Relaxed surfaces of BaSTeAs6La7 (Pmmm)

Miller indices refer to the conventional cell with roughly a = 8.8 Å, b = 4.4 Å, c = 25.1 Å. A slab's termination, or an adsorbate's site, needn't be the most stable one. Unless it was free, the lattice is the bulk crystal's, which may come from another functional.

A (001) slab with Ba2S2 beyond the crystal's formula (As12Ba4La14S4Te2), relaxed in r2SCAN+rVV10:
36
Lattice="4.3967 0 0 0 8.8278 0 0 0 40.8098" pbc="T T F"
Ba 0 0 7.805
Ba 0 4.414 7.965
S 2.198 2.193 8.09
S 2.198 6.635 8.09
Te 0 0 11.096
As 0 4.414 11.143
La 2.198 2.353 11.16
La 2.198 6.475 11.16
As 2.198 2.2 14.192
As 2.198 6.628 14.192
La 0 4.414 14.289
La 0 0 14.36
As 0 0 17.335
La 2.198 2.214 17.347
As 0 4.414 17.314
La 2.198 6.614 17.347
La 0 0 20.405
As 2.198 2.208 20.405
La 0 4.414 20.405
As 2.198 6.62 20.405
As 0 0 23.475
La 2.198 2.214 23.463
As 0 4.414 23.496
La 2.198 6.614 23.463
La 0 0 26.45
La 0 4.414 26.521
As 2.198 2.2 26.618
As 2.198 6.628 26.618
La 2.198 2.353 29.649
La 2.198 6.475 29.649
Te 0 0 29.714
As 0 4.414 29.667
S 2.198 2.193 32.72
S 2.198 6.635 32.72
Ba 0 4.414 32.845
Ba 0 0 33.005

A (001) slab with Ba2S4 beyond the crystal's formula (As24Ba6La28S8Te4), relaxed in r2SCAN+rVV10:
70
Lattice="8.7935 0 0 0 8.8278 0 0 0 40.8098" pbc="T T F"
Ba 0 0 7.766
Ba 0 4.414 7.842
Ba 4.397 4.414 7.852
S 2.117 2.279 8.239
S 6.676 2.279 8.239
S 2.117 6.549 8.239
S 6.676 6.549 8.239
Te 4.397 0 11.042
La 2.209 2.342 11.007
La 6.585 2.342 11.007
La 2.209 6.486 11.007
La 6.585 6.486 11.007
Te 0 0 11.128
As 0 4.414 11.191
As 4.397 4.414 11.162
As 2.197 2.199 14.223
As 6.596 2.199 14.223
La 0 4.414 14.231
La 4.397 4.414 14.237
As 2.197 6.629 14.223
As 6.596 6.629 14.223
La 0 0 14.342
La 4.397 0 14.285
As 0 0 17.35
As 4.397 0 17.334
La 2.2 2.215 17.319
La 6.593 2.215 17.319
As 0 4.414 17.329
As 4.397 4.414 17.32
La 2.2 6.613 17.319
La 6.593 6.613 17.319
La 0 0 20.413
La 4.397 0 20.397
As 2.198 2.208 20.405
As 6.595 2.208 20.405
La 0 4.414 20.403
La 4.397 4.414 20.407
As 2.198 6.62 20.405
As 6.595 6.62 20.405
As 0 0 23.476
As 4.397 0 23.46
La 2.197 2.215 23.491
La 6.597 2.215 23.491
As 0 4.414 23.49
As 4.397 4.414 23.481
La 2.197 6.613 23.491
La 6.597 6.613 23.491
La 0 0 26.525
La 4.397 0 26.468
As 2.2 2.199 26.587
As 6.594 2.199 26.587
La 0 4.414 26.573
La 4.397 4.414 26.579
As 2.2 6.629 26.587
As 6.594 6.629 26.587
As 0 4.414 29.648
As 4.397 4.414 29.619
Te 4.397 0 29.682
Te 0 0 29.768
La 2.188 2.342 29.803
La 6.606 2.342 29.803
La 2.188 6.486 29.803
La 6.606 6.486 29.803
S 2.279 2.279 32.57
S 6.514 2.279 32.57
S 2.279 6.549 32.57
S 6.514 6.549 32.57
Ba 4.397 0 33.044
Ba 0 4.414 32.958
Ba 4.397 4.414 32.967

A (001) slab with As12Ba4La14S6 beyond the crystal's formula (As48Ba10La56S12Te6), relaxed in r2SCAN+rVV10:
132
Lattice="8.7935 0 0 0 8.8278 0 0 0 65.8197" pbc="T T F"
Ba 4.397 0 7.808
Ba 0 4.414 7.898
Ba 4.397 4.414 7.898
S 2.261 2.262 8.295
S 6.532 2.262 8.295
S 2.261 6.566 8.295
S 6.532 6.566 8.295
Te 4.397 0 11.129
La 2.2 2.361 11.065
La 6.594 2.361 11.065
La 2.2 6.467 11.065
La 6.594 6.467 11.065
As 0 4.414 11.158
As 4.397 4.414 11.19
As 2.185 2.187 14.18
As 6.608 2.187 14.18
As 2.185 6.641 14.18
As 6.608 6.641 14.18
La 4.397 0 14.345
La 0 4.414 14.256
La 4.397 4.414 14.265
La 0 0 14.35
As 0 0 17.294
As 4.397 0 17.33
La 2.202 2.219 17.329
La 6.592 2.219 17.329
As 0 4.414 17.305
As 4.397 4.414 17.303
La 2.202 6.609 17.329
La 6.592 6.609 17.329
La 0 0 20.387
La 4.397 0 20.392
As 2.197 2.208 20.389
As 6.596 2.208 20.389
La 0 4.414 20.394
La 4.397 4.414 20.398
As 2.197 6.62 20.389
As 6.596 6.62 20.389
As 0 0 23.444
As 4.397 0 23.45
La 2.198 2.217 23.456
La 6.595 2.217 23.456
As 0 4.414 23.482
As 4.397 4.414 23.482
La 2.198 6.611 23.456
La 6.595 6.611 23.456
La 0 0 26.422
La 4.397 0 26.424
La 0 4.414 26.521
La 4.397 4.414 26.522
As 2.198 2.202 26.612
As 6.595 2.202 26.612
As 2.198 6.626 26.612
As 6.595 6.626 26.612
Te 0 0 29.631
Te 4.397 0 29.633
As 0 4.414 29.647
As 4.397 4.414 29.647
La 2.198 2.361 29.653
La 6.595 2.361 29.653
La 2.198 6.467 29.653
La 6.595 6.467 29.653
Ba 0 0 32.91
Ba 4.397 0 32.91
S 2.198 2.202 32.91
S 6.595 2.202 32.91
Ba 0 4.414 32.91
Ba 4.397 4.414 32.91
S 2.198 6.626 32.91
S 6.595 6.626 32.91
Te 0 0 36.188
Te 4.397 0 36.187
La 2.198 2.361 36.167
La 6.595 2.361 36.167
As 0 4.414 36.172
As 4.397 4.414 36.172
La 2.198 6.467 36.167
La 6.595 6.467 36.167
As 2.198 2.202 39.208
As 6.595 2.202 39.208
As 2.198 6.626 39.208
As 6.595 6.626 39.208
La 0 4.414 39.298
La 4.397 4.414 39.298
La 0 0 39.398
La 4.397 0 39.395
As 0 4.414 42.337
As 4.397 4.414 42.338
As 0 0 42.376
As 4.397 0 42.369
La 2.198 2.217 42.363
La 6.595 2.217 42.363
La 2.198 6.611 42.363
La 6.595 6.611 42.363
La 0 0 45.433
La 4.397 0 45.428
As 2.197 2.208 45.431
As 6.596 2.208 45.431
La 0 4.414 45.425
La 4.397 4.414 45.421
As 2.197 6.62 45.431
As 6.596 6.62 45.431
As 0 0 48.525
As 4.397 0 48.489
La 2.202 2.219 48.491
La 6.592 2.219 48.491
As 0 4.414 48.515
As 4.397 4.414 48.517
La 2.202 6.609 48.491
La 6.592 6.609 48.491
La 0 0 51.469
La 4.397 0 51.475
As 2.185 2.187 51.64
As 6.608 2.187 51.64
La 0 4.414 51.564
La 4.397 4.414 51.555
As 2.185 6.641 51.64
As 6.608 6.641 51.64
As 4.397 4.414 54.63
Te 4.397 0 54.691
As 0 4.414 54.662
La 2.2 2.361 54.755
La 6.594 2.361 54.755
La 2.2 6.467 54.755
La 6.594 6.467 54.755
S 2.261 2.262 57.525
S 6.532 2.262 57.525
S 2.261 6.566 57.525
S 6.532 6.566 57.525
Ba 0 4.414 57.922
Ba 4.397 4.414 57.921
Ba 4.397 0 58.012

A (001) slab with As12Ba6La14S6 beyond the crystal's formula (As48Ba12La56S12Te6), relaxed in r2SCAN+rVV10:
134
Lattice="8.7935 0 0 0 8.8278 0 0 0 65.8197" pbc="T T F"
Ba 4.397 0 7.827
Ba 0 4.414 7.985
Ba 4.397 4.414 8.025
S 2.202 2.195 8.188
S 6.591 2.195 8.188
S 2.202 6.633 8.188
S 6.591 6.633 8.188
Ba 0 0 8.277
Te 4.397 0 11.11
La 2.187 2.341 11.199
La 6.607 2.341 11.199
As 0 4.414 11.158
As 4.397 4.414 11.202
La 2.187 6.487 11.199
La 6.607 6.487 11.199
As 2.194 2.195 14.207
As 6.599 2.195 14.207
As 2.194 6.632 14.207
As 6.599 6.632 14.207
La 0 0 14.283
La 0 4.414 14.301
La 4.397 4.414 14.312
La 4.397 0 14.368
As 0 0 17.279
As 4.397 0 17.339
La 2.196 2.212 17.349
La 6.597 2.212 17.349
As 0 4.414 17.32
As 4.397 4.414 17.324
La 2.196 6.616 17.349
La 6.597 6.616 17.349
La 0 0 20.386
La 4.397 0 20.403
As 2.197 2.207 20.404
As 6.597 2.207 20.404
La 0 4.414 20.407
La 4.397 4.414 20.409
As 2.197 6.621 20.404
As 6.597 6.621 20.404
As 0 0 23.451
As 4.397 0 23.46
La 2.198 2.216 23.464
La 6.596 2.216 23.464
As 0 4.414 23.495
As 4.397 4.414 23.495
La 2.198 6.612 23.464
La 6.596 6.612 23.464
La 0 0 26.427
La 4.397 0 26.431
La 0 4.414 26.53
La 4.397 4.414 26.53
As 2.198 2.202 26.622
As 6.595 2.202 26.622
As 2.198 6.626 26.622
As 6.595 6.626 26.622
Te 0 0 29.634
Te 4.397 0 29.636
La 2.198 2.36 29.661
La 6.595 2.36 29.661
As 0 4.414 29.652
As 4.397 4.414 29.652
La 2.198 6.468 29.661
La 6.595 6.468 29.661
Ba 0 0 32.91
Ba 4.397 0 32.91
S 2.198 2.202 32.91
S 6.595 2.202 32.91
Ba 0 4.414 32.91
Ba 4.397 4.414 32.91
S 2.198 6.626 32.91
S 6.595 6.626 32.91
Te 0 0 36.186
Te 4.397 0 36.184
La 2.198 2.36 36.159
La 6.595 2.36 36.159
As 0 4.414 36.168
As 4.397 4.414 36.168
La 2.198 6.468 36.159
La 6.595 6.468 36.159
As 2.198 2.202 39.198
As 6.595 2.202 39.198
As 2.198 6.626 39.198
As 6.595 6.626 39.198
La 0 4.414 39.29
La 4.397 4.414 39.29
La 0 0 39.393
La 4.397 0 39.389
As 0 4.414 42.325
As 4.397 4.414 42.325
As 0 0 42.369
As 4.397 0 42.359
La 2.198 2.216 42.356
La 6.596 2.216 42.356
La 2.198 6.612 42.356
La 6.596 6.612 42.356
La 0 0 45.434
La 4.397 0 45.417
As 2.197 2.207 45.416
As 6.597 2.207 45.416
La 0 4.414 45.412
La 4.397 4.414 45.411
As 2.197 6.621 45.416
As 6.597 6.621 45.416
As 0 0 48.541
As 4.397 0 48.481
La 2.196 2.212 48.47
La 6.597 2.212 48.47
As 0 4.414 48.499
As 4.397 4.414 48.495
La 2.196 6.616 48.47
La 6.597 6.616 48.47
La 0 0 51.536
La 4.397 0 51.451
La 0 4.414 51.519
La 4.397 4.414 51.508
As 2.194 2.195 51.613
As 6.599 2.195 51.613
As 2.194 6.632 51.613
As 6.599 6.632 51.613
La 2.187 2.341 54.621
La 6.607 2.341 54.621
As 4.397 4.414 54.618
La 2.187 6.487 54.621
La 6.607 6.487 54.621
Te 4.397 0 54.709
As 0 4.414 54.661
Ba 0 0 57.542
S 2.202 2.195 57.632
S 6.591 2.195 57.632
S 2.202 6.633 57.632
S 6.591 6.633 57.632
Ba 0 4.414 57.834
Ba 4.397 4.414 57.794
Ba 4.397 0 57.993
